Relaxed crystal structures

CsCaI3 (I4/mcm), relaxed in r2SCAN+rVV10:
{"group": "I4/mcm", "cell": {"a": 8.462, "c": 12.496}, "sites": [["Cs", "4b", 0, 0.5, 0.25], ["Ca", "4c", 0, 0, 0], ["I", "4a", 0, 0, 0.25], ["I", "8h", 0.1917, 0.6917, 0]]}

NaCaI3 (R3c), relaxed in r2SCAN+rVV10:
{"group": "R3c", "cell": {"a": 7.841, "c": 21.53}, "sites": [["Na", "6a", 0, 0, 0.312], ["Ca", "6a", 0, 0, -0.0008], ["I", "18b", 0.022, 0.347, 0.0753]]}

CsCaI3 (P63/mmc), relaxed in r2SCAN+rVV10:
{"group": "P6_3/mmc", "cell": {"a": 8.359, "c": 7.413}, "sites": [["Cs", "2c", "1/3", "2/3", 0.25], ["Ca", "2a", 0, 0, 0], ["I", "6h", 0.8286, 0.6572, 0.25]]}

KCaI3 (R3c), relaxed in r2SCAN+rVV10:
{"group": "R3c", "cell": {"a": 8.387, "c": 21.083}, "sites": [["K", "6a", 0, 0, 0.292], ["Ca", "6a", 0, 0, 0.0035], ["I", "18b", 0.0677, 0.3407, 0.0821]]}

RbCaI3 (R3c), relaxed in r2SCAN+rVV10:
{"group": "R3c", "cell": {"a": 8.603, "c": 20.5}, "sites": [["Rb", "6a", 0, 0, 0.282], ["Ca", "6a", 0, 0, 0.0161], ["I", "18b", 0.0878, 0.3374, 0.0967]]}

KCaI3 (Pnma), relaxed in r2SCAN+rVV10:
{"group": "Pnma", "cell": {"a": 10.12, "b": 4.568, "c": 17.044}, "sites": [["K", "4c", 0.3983, 0.25, 0.692], ["Ca", "4c", 0.1828, 0.25, 0.4523], ["I", "4c", 0.3228, 0.25, 0.2935], ["I", "4c", 0.1589, 0.25, 0.0325], ["I", "4c", 0.008, 0.25, 0.6072]]}

KCaI3 (Pnma), relaxed in r2SCAN+rVV10:
{"group": "Pnma", "cell": {"a": 8.665, "b": 11.72, "c": 7.917}, "sites": [["K", "4c", 0.1002, 0.25, 0.9578], ["Ca", "4b", 0, 0, 0.5], ["I", "4c", 0.4698, 0.25, 0.1263], ["I", "8d", 0.3131, 0.0594, 0.6752]]}

NaCaI3 (Pnma), relaxed in r2SCAN+rVV10:
{"group": "Pnma", "cell": {"a": 8.333, "b": 11.568, "c": 7.651}, "sites": [["Na", "4c", 0.1049, 0.25, 0.9569], ["Ca", "4b", 0, 0, 0.5], ["I", "4c", 0.445, 0.25, 0.1526], ["I", "8d", 0.3216, 0.0749, 0.6669]]}
